Relaxed structures from a DFT study of these cases:
- an O vacancy with added F near the interface of amorphous Al2O3 on β-Ga2O3(-201)
- an O vacancy near the interface of amorphous Al2O3 on β-Ga2O3(-201)

They can include metastable forms and reference structures, such as a clean host or a free molecule. Learned potentials proposed many of the starting structures, and made any amorphous part.

A periodic cell (Al48FGa60O162, charge +1), relaxed in r2SCAN:
271
Lattice="10.5862 0 0 0.3246 10.5813 0 0 0 25.3893" pbc="T T T"
Al 0.46 9.934 0.013
Ga 5.972 8.677 0.116
Ga 3.681 6.655 0.202
Ga 9.879 2.255 0.331
Ga 7.827 0.141 0.405
Ga 1.69 4.236 0.425
O 3.376 4.856 0.82
O 5.448 6.941 0.786
O 7.601 9.077 1.038
O 0.982 2.676 1.082
O 6.206 4.017 1.145
O 0.396 5.515 1.065
O 8.39 6.138 1.147
O 4.765 9.947 1.096
O 9.591 0.467 1.172
O 3.878 1.909 1.225
O 6.651 1.429 1.257
O 2.614 7.686 1.276
O 10.489 8.489 1.298
O 1.849 10.426 1.299
O 8.818 3.383 1.402
Ga 6.462 5.877 2.005
Ga 4.342 3.758 2.072
Ga 3.216 9.272 2.145
Ga 2.082 1.598 2.207
Ga 1.042 7.181 2.225
Ga 8.696 8.017 2.165
Ga 5.073 0.788 2.399
Ga 7.27 2.896 2.462
Ga 9.39 4.946 2.454
Ga 10.847 10.106 2.611
O 4.946 5.301 3.128
O 2.77 3.201 3.164
O 9.899 6.715 3.246
O 7.131 7.351 3.155
O 3.316 0.379 3.277
O 5.503 2.524 3.316
O 7.669 4.646 3.329
O 2.071 6.032 3.424
O 4.286 8.19 3.415
O 1.494 8.827 3.392
O 0.639 1.068 3.48
O 9.27 9.433 3.452
O 6.455 10.255 3.504
O 8.327 1.765 3.584
O 10.521 3.934 3.564
Ga 3.787 6.494 3.934
Ga 5.992 8.53 3.986
Ga 7.803 0.096 4.122
Ga 10.016 2.262 4.111
Ga 1.663 4.355 4.05
Ga 3.177 0.524 5.122
Ga 9.753 6.895 5.108
Ga 5.373 2.653 5.169
Ga 7.557 4.798 5.167
Ga 1.385 8.952 5.224
O 4.88 0.958 5.681
O 7.076 3.108 5.695
O 9.259 5.226 5.715
O 0.842 7.287 5.743
O 3.062 9.441 5.749
O 4.226 3.834 5.949
O 1.489 4.493 5.924
O 6.41 5.973 5.94
O 3.665 6.609 5.854
O 5.866 8.714 5.885
O 7.693 0.267 5.972
O 2.06 1.72 5.954
O 9.874 2.39 5.967
O 8.606 8.059 5.952
O 10.797 10.164 5.963
Ga 8.122 2.051 6.915
Ga 4.848 5.392 6.92
Ga 1.898 6.233 6.938
Ga 4.092 8.351 6.926
Ga 6.232 10.443 6.898
Ga 0.512 1.132 6.951
Ga 2.665 3.259 6.957
Ga 10.289 4.159 6.96
Ga 7.054 7.491 6.954
Ga 9.239 9.589 6.958
O 6.407 1.544 7.791
O 9.328 0.779 7.973
O 0.901 2.91 7.982
O 8.725 3.583 7.967
O 3.104 5.028 7.976
O 0.349 5.665 8.004
O 5.283 7.139 7.962
O 2.538 7.766 7.956
O 7.456 9.276 7.988
O 4.713 9.895 7.971
O 1.53 0.059 8.215
O 3.668 2.201 8.226
O 5.88 4.351 8.217
O 8.081 6.442 8.225
O 10.27 8.54 8.226
Ga 3.23 0.497 8.761
Ga 5.325 2.706 8.786
Ga 7.581 4.768 8.775
Ga 9.781 6.858 8.788
Ga 1.398 8.943 8.764
F 7.42 1.86 9.464
Ga 9.405 0.751 9.809
Ga 0.795 3.083 9.836
Ga 2.981 5.177 9.838
Ga 5.173 7.263 9.823
Ga 7.337 9.392 9.851
O 0.403 1.368 10.4
O 2.494 3.497 10.403
O 4.675 5.598 10.421
O 6.86 7.705 10.41
O 9.046 9.779 10.421
O 3.146 0.641 10.632
O 10.222 4.26 10.642
O 1.831 6.364 10.645
O 4.007 8.448 10.602
O 1.26 9.099 10.628
O 5.878 0.016 10.655
O 5.31 2.768 10.671
O 7.476 4.858 10.659
O 9.663 6.99 10.663
O 8.288 2.01 10.847
Ga 1.391 0.277 11.649
Ga 4.644 9.969 11.623
Ga 3.516 2.431 11.661
Ga 5.688 4.543 11.696
Ga 0.288 5.792 11.675
Ga 7.879 6.67 11.695
Ga 2.467 7.88 11.658
Ga 10.097 8.725 11.684
Ga 6.39 1.522 11.807
Ga 8.696 3.8 11.761
O 1.991 1.82 12.645
O 10.706 10.304 12.605
O 6.932 3.287 12.742
O 4.128 3.968 12.662
O 6.327 6.072 12.683
O 8.528 8.181 12.67
O 2.882 9.608 12.672
O 4.707 1.184 12.751
O 9.702 2.572 12.809
O 1.295 4.687 12.846
O 9.109 5.439 12.784
O 0.689 7.54 12.787
O 5.683 8.906 12.832
O 7.515 0.437 12.867
O 3.464 6.846 12.937
Ga 9.22 0.89 13.37
Ga 0.821 3.008 13.389
Ga 7.361 9.337 13.443
Ga 2.963 5.157 13.465
Ga 5.159 7.266 13.472
Al 2.787 9.732 14.45
Al 4.647 1.212 14.564
Al 6.875 3.391 14.561
Al 9.129 5.514 14.622
Al 0.56 7.648 14.615
O 4.443 10.146 14.942
O 6.284 1.765 14.995
O 1.286 0.255 15.133
O 8.544 3.883 15.053
O 0.183 5.98 15.113
O 9.079 0.987 15.192
O 0.717 2.918 15.208
O 5.657 4.546 15.21
O 2.162 8.237 15.167
O 2.87 5.055 15.268
O 7.997 6.693 15.315
O 5.322 7.378 15.313
O 7.255 9.493 15.271
O 3.505 2.32 15.365
O 9.976 8.764 15.394
Al 6.423 6.087 15.943
Al 1.835 1.72 16.018
Al 7.29 0.687 16.13
Al 4.051 3.906 16.111
Al 9.631 2.742 16.214
Al 5.548 9.056 16.177
Al 10.491 10.359 16.183
Al 8.45 8.302 16.439
Al 1.353 5.165 16.455
O 5.625 0.142 17.05
O 7.957 2.281 17.038
Al 2.333 8.316 16.984
O 0.104 1.387 17.12
O 10.47 4.18 17.18
O 8.71 10.212 17.242
O 1.489 6.788 17.34
O 6.733 8.076 17.34
O 3.942 9.053 17.262
O 2.641 4.179 17.434
O 6.933 5.245 17.396
O 1.03 9.471 17.448
O 2.594 1.039 17.547
O 5.087 3.515 17.662
O 9.301 7.19 17.701
Al 4.081 0.146 17.924
Al 6.969 3.402 18.096
Al 1.066 0.437 18.295
Al 8.213 5.932 18.372
Al 3.805 4.111 18.729
Al 0.318 7.411 18.695
Al 7.785 0.519 18.839
Al 10.215 4.091 18.918
O 8.462 4.24 18.985
Al 6.616 8.255 19.121
O 6.622 1.9 19.158
O 10.695 5.736 19.551
O 2.098 7.9 19.608
O 4.365 0.436 19.668
O 4.17 5.558 19.658
O 7.476 6.793 19.723
O 4.914 8.332 19.713
O 7.537 9.616 19.712
O 0.466 2.856 19.847
O 9.145 0.676 19.888
O 10.294 8.575 19.921
O 1.167 0.16 19.959
O 3.485 2.927 19.998
Al 3.599 7.169 20.117
Al 5.212 2.056 20.276
Al 1.937 3.055 20.817
Al 1.227 9.092 20.849
Al 4.407 9.705 20.797
Al 10.528 1.262 20.905
Al 9.054 9.589 20.872
O 5.814 3.711 20.957
Al 5.028 5.29 21.334
Al 0.324 5.809 21.301
Al 7.984 6.483 21.398
O 1.662 4.647 21.662
O 9.24 5.228 21.834
O 4.081 6.85 21.802
O 2.909 9.412 21.765
O 8.642 8.021 21.924
O 10.597 10.227 21.922
O 5.397 1.465 21.971
O 1.568 1.811 21.951
O 0.907 7.315 21.991
O 6.404 6.229 22.076
O 5.537 9.307 22.087
O 9.494 2.2 22.231
O 8.141 10.54 22.314
Al 6.157 0.059 22.743
Al 5.608 3.127 22.754
O 4.289 4.396 22.758
Al 5.48 7.63 22.825
Al 8.891 3.726 22.89
Al 9.256 0.639 23.209
Al 2.648 4.749 23.161
O 7.193 3.697 23.482
Al 3.102 9.398 23.554
Al 1.738 1.708 23.673
Al 0.979 7.361 23.725
Al 8.623 8.282 23.672
O 6.915 7.952 23.992
O 3.055 0.52 24.096
O 2.063 3.396 24.145
O 2.188 6.118 24.212
O 9.866 7.033 24.231
O 4.264 8.144 24.189
O 1.523 8.942 24.256
O 0.236 1.02 24.355
O 5.271 2.412 24.401
O 9.756 4.133 24.404
O 9.407 9.721 24.401
O 6.203 10.491 24.5
O 8.258 1.667 24.671
Al 4.489 0.967 25.133
Al 6.82 2.877 25.133
Al 9.582 5.65 25.282

A periodic cell (Al48FGa60O162, charge +1), relaxed in r2SCAN:
271
Lattice="10.5862 0 0 0.3246 10.5813 0 0 0 25.3893" pbc="T T T"
Al 0.455 9.93 0.013
Ga 5.965 8.673 0.116
Ga 3.677 6.651 0.201
Ga 9.874 2.252 0.332
Ga 7.823 0.138 0.406
Ga 1.684 4.231 0.425
O 3.37 4.851 0.818
O 5.442 6.936 0.785
O 7.596 9.074 1.035
O 0.977 2.671 1.082
O 6.2 4.014 1.146
O 0.392 5.511 1.063
O 8.383 6.131 1.15
O 4.758 9.942 1.096
O 9.586 0.465 1.171
O 3.871 1.903 1.222
O 6.646 1.425 1.255
O 2.609 7.681 1.274
O 10.485 8.488 1.295
O 1.845 10.423 1.301
O 8.811 3.38 1.401
Ga 6.455 5.875 2.009
Ga 4.337 3.753 2.067
Ga 3.209 9.267 2.148
Ga 2.076 1.592 2.209
Ga 1.036 7.175 2.219
Ga 8.688 8.014 2.163
Ga 5.065 0.782 2.396
Ga 7.264 2.893 2.463
Ga 9.38 4.939 2.46
Ga 10.842 10.102 2.611
O 4.939 5.296 3.126
O 2.767 3.195 3.163
O 9.896 6.714 3.235
O 7.123 7.35 3.154
O 3.312 0.377 3.284
O 5.492 2.518 3.308
O 7.662 4.636 3.34
O 2.064 6.026 3.424
O 4.279 8.185 3.415
O 1.49 8.822 3.39
O 9.262 9.431 3.45
O 0.634 1.062 3.482
O 6.445 10.252 3.505
O 8.321 1.759 3.582
O 10.518 3.923 3.56
Ga 3.78 6.488 3.934
Ga 1.658 4.348 4.046
Ga 5.983 8.528 3.993
Ga 7.792 0.092 4.122
Ga 10.008 2.253 4.115
Ga 3.183 0.523 5.131
Ga 9.753 6.902 5.095
Ga 5.35 2.651 5.154
Ga 7.56 4.772 5.186
Ga 1.386 8.951 5.222
O 4.877 0.965 5.706
O 7.048 3.082 5.695
O 9.27 5.227 5.682
O 0.842 7.286 5.739
O 3.059 9.441 5.754
O 4.214 3.84 5.939
O 1.487 4.484 5.923
O 3.662 6.604 5.853
O 8.605 8.059 5.936
O 5.858 8.713 5.887
O 7.688 0.26 5.971
O 2.062 1.718 5.968
O 9.865 2.381 5.972
O 6.418 5.959 5.954
O 10.798 10.163 5.961
Ga 8.084 2.026 6.927
Ga 10.312 4.168 6.92
Ga 4.845 5.385 6.92
Ga 1.899 6.237 6.938
Ga 7.049 7.503 6.94
Ga 4.102 8.353 6.92
Ga 9.237 9.582 6.945
Ga 6.242 10.486 6.946
Ga 0.505 1.131 6.951
Ga 2.675 3.254 6.97
O 8.643 3.707 7.806
O 9.319 0.765 7.973
O 6.536 1.452 7.961
O 0.874 2.906 7.993
O 3.093 5.018 7.974
O 0.346 5.666 7.999
O 5.274 7.127 7.963
O 2.544 7.766 7.954
O 7.453 9.249 7.977
O 4.713 9.892 7.98
O 1.525 0.067 8.226
O 3.705 2.198 8.223
O 5.865 4.338 8.222
O 8.077 6.483 8.235
O 10.279 8.542 8.218
Ga 3.232 0.504 8.757
Ga 5.399 2.645 8.761
Ga 7.536 4.833 8.789
Ga 9.788 6.865 8.79
Ga 1.408 8.942 8.762
F 8.242 2.673 9.544
Ga 9.385 0.649 9.796
Ga 0.76 3.054 9.849
Ga 2.97 5.149 9.836
Ga 5.144 7.25 9.82
Ga 7.305 9.361 9.831
O 0.338 1.347 10.417
O 2.469 3.471 10.397
O 4.66 5.583 10.422
O 6.828 7.686 10.419
O 9.025 9.689 10.411
O 3.124 0.64 10.63
O 5.341 2.763 10.645
O 1.821 6.34 10.646
O 3.979 8.434 10.598
O 1.247 9.087 10.628
O 6.162 10.565 10.624
O 10.191 4.223 10.675
O 7.481 4.884 10.687
O 9.663 6.964 10.669
O 8.132 1.797 10.834
Ga 4.616 9.949 11.613
Ga 1.369 0.267 11.65
Ga 6.342 1.499 11.745
Ga 3.497 2.419 11.652
Ga 5.69 4.54 11.691
Ga 0.281 5.768 11.678
Ga 7.864 6.659 11.698
Ga 2.449 7.862 11.66
Ga 10.088 8.694 11.695
Ga 8.689 3.793 11.846
O 1.978 1.809 12.645
O 4.128 3.951 12.646
O 10.687 10.287 12.604
O 4.697 1.179 12.737
O 6.948 3.291 12.738
O 6.316 6.066 12.699
O 8.516 8.167 12.679
O 2.869 9.601 12.671
O 7.529 0.454 12.809
O 9.112 5.442 12.81
O 0.687 7.528 12.792
O 5.676 8.912 12.826
O 9.723 2.585 12.855
O 1.305 4.682 12.851
O 3.463 6.842 12.937
Ga 9.228 0.901 13.368
Ga 0.835 3.009 13.415
Ga 7.359 9.352 13.421
Ga 2.975 5.149 13.462
Ga 5.155 7.271 13.473
Al 2.781 9.731 14.449
Al 4.647 1.209 14.553
Al 6.876 3.388 14.56
Al 9.129 5.514 14.643
Al 0.562 7.641 14.621
O 4.439 10.146 14.935
O 6.287 1.757 14.979
O 1.282 0.258 15.131
O 8.54 3.882 15.067
O 0.186 5.973 15.121
O 9.073 0.981 15.189
O 0.734 2.93 15.234
O 5.656 4.54 15.209
O 2.162 8.236 15.169
O 7.252 9.505 15.25
O 2.877 5.05 15.266
O 7.995 6.694 15.325
O 5.32 7.379 15.312
O 3.509 2.314 15.363
O 9.976 8.758 15.395
Al 6.419 6.085 15.941
Al 1.84 1.717 16.024
Al 7.289 0.683 16.124
Al 4.052 3.9 16.11
Al 9.63 2.741 16.225
Al 5.545 9.058 16.17
Al 10.486 10.355 16.183
Al 8.45 8.299 16.44
Al 1.352 5.153 16.456
O 5.622 0.143 17.043
O 7.952 2.273 17.04
Al 2.332 8.311 16.986
O 0.096 1.379 17.123
O 10.461 4.18 17.189
O 8.706 10.204 17.236
O 1.49 6.781 17.341
O 6.732 8.084 17.335
O 3.941 9.053 17.259
O 2.639 4.169 17.431
O 6.926 5.245 17.397
O 1.029 9.467 17.446
O 2.591 1.036 17.55
O 5.084 3.511 17.662
O 9.299 7.186 17.702
Al 4.08 0.144 17.923
Al 6.964 3.398 18.098
Al 1.061 0.431 18.296
Al 8.208 5.93 18.371
Al 3.801 4.106 18.729
Al 0.317 7.406 18.695
Al 7.783 0.518 18.835
Al 10.207 4.089 18.925
O 8.453 4.237 18.988
Al 6.613 8.255 19.117
O 6.617 1.897 19.159
O 10.69 5.733 19.554
O 2.094 7.897 19.607
O 4.362 0.432 19.666
O 4.165 5.554 19.656
O 7.472 6.793 19.721
O 4.91 8.329 19.709
O 7.534 9.615 19.709
O 0.461 2.853 19.849
O 9.143 0.673 19.885
O 10.291 8.572 19.92
O 1.164 0.157 19.959
O 3.48 2.923 19.997
Al 3.595 7.165 20.115
Al 5.207 2.052 20.276
Al 1.933 3.052 20.818
Al 4.403 9.701 20.796
Al 10.524 1.259 20.906
Al 1.222 9.089 20.85
Al 9.05 9.586 20.871
O 5.809 3.708 20.956
Al 5.024 5.287 21.333
Al 0.319 5.807 21.304
Al 7.979 6.481 21.396
O 1.657 4.644 21.663
O 9.235 5.225 21.834
O 4.078 6.847 21.799
O 2.905 9.408 21.764
O 8.637 8.018 21.923
O 10.592 10.224 21.921
O 5.392 1.462 21.972
O 1.564 1.808 21.952
O 0.902 7.313 21.992
O 6.399 6.225 22.074
O 5.535 9.302 22.084
O 9.489 2.197 22.23
O 8.136 10.537 22.312
Al 6.153 0.055 22.742
Al 5.603 3.124 22.754
O 4.285 4.393 22.757
Al 5.476 7.627 22.823
Al 8.886 3.722 22.89
Al 9.251 0.635 23.209
Al 2.644 4.745 23.162
O 7.188 3.694 23.482
Al 3.096 9.394 23.553
Al 1.733 1.705 23.674
Al 0.973 7.358 23.727
Al 8.618 8.277 23.672
O 6.91 7.949 23.991
O 3.049 0.516 24.094
O 2.058 3.392 24.145
O 2.184 6.115 24.211
O 9.86 7.028 24.232
O 4.26 8.14 24.187
O 1.518 8.939 24.256
O 0.23 1.016 24.354
O 5.266 2.409 24.401
O 9.751 4.129 24.404
O 9.402 9.717 24.4
O 6.195 10.487 24.499
O 8.253 1.663 24.67
Al 4.483 0.963 25.13
Al 6.815 2.873 25.134
Al 9.576 5.645 25.285

A periodic cell (Al48FGa60O162, charge +1), relaxed in r2SCAN:
271
Lattice="10.5862 0 0 0.3246 10.5813 0 0 0 25.3893" pbc="T T T"
Al 0.48 9.93 0.011
Ga 5.991 8.668 0.116
Ga 3.704 6.646 0.193
Ga 9.904 2.246 0.326
Ga 7.849 0.128 0.408
Ga 1.714 4.228 0.422
O 3.4 4.846 0.82
O 5.471 6.928 0.787
O 1.008 2.668 1.083
O 6.235 3.997 1.148
O 0.415 5.504 1.064
O 8.409 6.115 1.148
O 7.617 9.069 1.053
O 4.79 9.932 1.111
O 9.614 0.456 1.177
O 3.906 1.898 1.232
O 6.674 1.403 1.28
O 2.641 7.671 1.277
O 10.509 8.478 1.302
O 1.875 10.417 1.298
O 8.852 3.355 1.42
Ga 6.488 5.856 1.994
Ga 4.365 3.745 2.07
Ga 3.238 9.259 2.145
Ga 2.109 1.588 2.204
Ga 1.067 7.163 2.217
Ga 8.725 8.002 2.16
Ga 5.101 0.771 2.405
Ga 7.301 2.867 2.465
Ga 9.419 4.924 2.451
Ga 10.871 10.094 2.609
O 4.972 5.285 3.123
O 2.799 3.188 3.169
O 9.924 6.699 3.239
O 7.166 7.325 3.153
O 3.348 0.371 3.287
O 5.534 2.509 3.332
O 7.7 4.611 3.331
O 2.096 6.018 3.423
O 4.317 8.171 3.417
O 1.526 8.814 3.379
O 0.673 1.053 3.476
O 9.297 9.419 3.469
O 6.471 10.247 3.547
O 8.353 1.744 3.619
O 10.553 3.922 3.567
Ga 3.813 6.474 3.93
Ga 6.026 8.504 3.966
Ga 10.055 2.246 4.108
Ga 1.693 4.342 4.058
Ga 7.829 0.075 4.151
Ga 3.191 0.525 5.126
Ga 9.781 6.882 5.097
Ga 5.401 2.664 5.176
Ga 7.601 4.736 5.164
Ga 1.434 8.938 5.208
O 4.897 0.98 5.725
O 7.111 3.059 5.737
O 9.284 5.215 5.711
O 0.865 7.287 5.731
O 3.113 9.418 5.724
O 4.242 3.829 5.949
O 1.515 4.49 5.929
O 6.4 5.904 5.871
O 3.674 6.596 5.853
O 5.938 8.658 5.887
O 10.865 10.186 5.931
O 7.687 0.202 6.026
O 2.092 1.723 5.957
O 9.929 2.39 5.964
O 8.635 8.044 5.962
Ga 6.161 10.353 6.786
Ga 8.245 2.064 6.934
Ga 4.849 5.378 6.934
Ga 1.902 6.221 6.947
Ga 7.081 7.332 6.888
Ga 4.063 8.29 6.944
Ga 9.356 9.591 6.896
Ga 0.564 1.143 6.997
Ga 2.698 3.245 6.984
Ga 10.339 4.173 6.971
O 5.295 7.098 7.946
O 4.693 9.797 7.942
O 9.352 0.775 7.965
O 0.954 2.905 7.987
O 8.812 3.588 7.993
O 3.12 5.005 7.99
O 0.368 5.68 8.002
O 2.515 7.752 7.963
F 7.523 8.892 8.089
O 1.586 0.048 8.204
O 6.731 1.873 8.157
O 3.771 2.138 8.187
O 5.918 4.381 8.204
O 8.112 6.368 8.181
O 10.277 8.542 8.193
O 6.6 0.46 8.373
Ga 3.291 0.453 8.789
Ga 7.628 4.721 8.821
Ga 9.778 6.864 8.782
Ga 1.392 8.961 8.779
Ga 5.286 2.828 8.895
Ga 9.168 0.947 9.839
Ga 5.158 7.276 9.829
Ga 0.786 3.063 9.856
Ga 2.957 5.183 9.869
Ga 7.286 9.477 9.983
O 0.289 1.371 10.369
O 2.5 3.478 10.384
O 4.662 5.603 10.42
O 6.844 7.738 10.395
O 9.025 9.829 10.365
O 3.102 0.65 10.632
O 10.199 4.257 10.616
O 9.647 7.014 10.641
O 3.983 8.459 10.609
O 1.236 9.106 10.626
O 8.017 2.12 10.666
O 5.258 2.819 10.72
O 7.46 4.905 10.672
O 1.797 6.365 10.651
O 5.791 0.022 10.771
Ga 1.323 0.307 11.612
Ga 6.452 1.575 11.733
Ga 3.498 2.443 11.713
Ga 8.653 3.676 11.671
Ga 5.666 4.568 11.747
Ga 0.231 5.787 11.685
Ga 7.867 6.66 11.693
Ga 2.433 7.888 11.664
Ga 10.064 8.758 11.656
Ga 4.578 9.997 11.703
O 1.938 1.835 12.626
O 8.493 8.212 12.631
O 10.679 10.312 12.603
O 4.09 4.004 12.685
O 6.305 6.103 12.693
O 2.845 9.632 12.675
O 4.682 1.225 12.766
O 9.694 2.6 12.837
O 6.903 3.322 12.757
O 1.275 4.699 12.841
O 9.097 5.442 12.761
O 0.66 7.558 12.777
O 7.506 0.46 12.863
O 3.438 6.869 12.946
O 5.651 8.918 12.867
Ga 9.206 0.92 13.363
Ga 0.794 3.03 13.408
Ga 7.339 9.366 13.438
Ga 2.925 5.188 13.48
Ga 5.133 7.28 13.494
Al 2.768 9.756 14.452
Al 4.643 1.233 14.565
Al 6.869 3.402 14.565
Al 9.118 5.518 14.595
Al 0.544 7.661 14.603
O 6.279 1.778 15.013
O 4.425 10.168 14.953
O 1.272 0.276 15.142
O 8.533 3.897 15.07
O 10.757 5.991 15.107
O 9.073 1.001 15.194
O 0.722 2.947 15.23
O 5.646 4.558 15.217
O 2.146 8.254 15.161
O 2.856 5.076 15.282
O 7.991 6.701 15.307
O 5.306 7.383 15.332
O 7.247 9.504 15.271
O 3.498 2.337 15.374
O 9.966 8.776 15.392
Al 6.42 6.095 15.944
Al 1.831 1.739 16.028
Al 7.29 0.694 16.128
Al 4.044 3.922 16.111
Al 9.623 2.755 16.219
Al 5.542 9.066 16.179
Al 10.484 10.373 16.179
Al 8.445 8.307 16.43
Al 1.338 5.17 16.456
Al 2.326 8.322 16.973
O 5.623 0.144 17.061
O 0.098 1.397 17.13
O 7.958 2.282 17.056
O 10.458 4.194 17.191
O 8.708 10.218 17.243
O 1.485 6.795 17.342
O 6.734 8.082 17.34
O 3.934 9.059 17.269
O 2.633 4.186 17.442
O 6.932 5.25 17.397
O 1.024 9.474 17.449
O 2.591 1.048 17.555
O 5.085 3.523 17.667
O 9.299 7.198 17.7
Al 4.076 0.151 17.926
Al 6.965 3.409 18.098
Al 1.063 0.438 18.292
Al 8.214 5.937 18.366
Al 3.803 4.115 18.73
Al 0.315 7.418 18.687
Al 7.786 0.529 18.832
Al 10.208 4.096 18.925
O 8.455 4.249 18.999
Al 6.622 8.262 19.116
O 6.62 1.906 19.165
O 10.694 5.742 19.554
O 2.103 7.902 19.619
O 4.363 0.439 19.673
O 4.174 5.558 19.666
O 7.48 6.798 19.722
O 4.922 8.332 19.719
O 7.539 9.623 19.715
O 9.142 0.678 19.895
O 0.461 2.862 19.858
O 10.299 8.579 19.922
O 1.166 0.164 19.958
O 3.489 2.932 20.004
Al 3.605 7.17 20.119
Al 5.212 2.057 20.278
Al 1.939 3.056 20.815
Al 1.234 9.095 20.845
Al 4.413 9.705 20.798
Al 10.53 1.263 20.901
Al 9.057 9.591 20.864
O 5.819 3.711 20.966
Al 5.035 5.291 21.336
Al 0.333 5.813 21.299
Al 7.992 6.481 21.39
O 1.668 4.648 21.665
O 9.25 5.228 21.841
O 4.09 6.852 21.807
O 2.916 9.415 21.769
O 8.652 8.017 21.92
O 10.604 10.227 21.925
O 5.404 1.465 21.977
O 1.577 1.811 21.951
O 0.916 7.314 21.996
O 6.415 6.227 22.078
O 5.538 9.308 22.096
O 9.502 2.196 22.238
O 8.149 10.53 22.326
Al 6.165 0.058 22.745
Al 5.619 3.128 22.753
O 4.303 4.401 22.77
Al 5.493 7.628 22.822
Al 8.904 3.726 22.887
Al 9.269 0.632 23.206
Al 2.659 4.747 23.158
O 7.208 3.694 23.484
Al 3.119 9.393 23.552
Al 1.754 1.703 23.669
Al 0.994 7.358 23.726
Al 8.638 8.281 23.663
O 6.932 7.95 23.993
O 3.07 0.515 24.102
O 2.079 3.39 24.143
O 2.2 6.111 24.218
O 9.88 7.032 24.235
O 4.28 8.137 24.197
O 1.541 8.937 24.261
O 0.252 1.016 24.358
O 5.289 2.408 24.406
O 9.767 4.122 24.41
O 9.422 9.716 24.407
O 6.217 10.486 24.508
O 8.27 1.661 24.683
Al 4.506 0.963 25.132
Al 6.841 2.873 25.125
Al 9.602 5.644 25.278
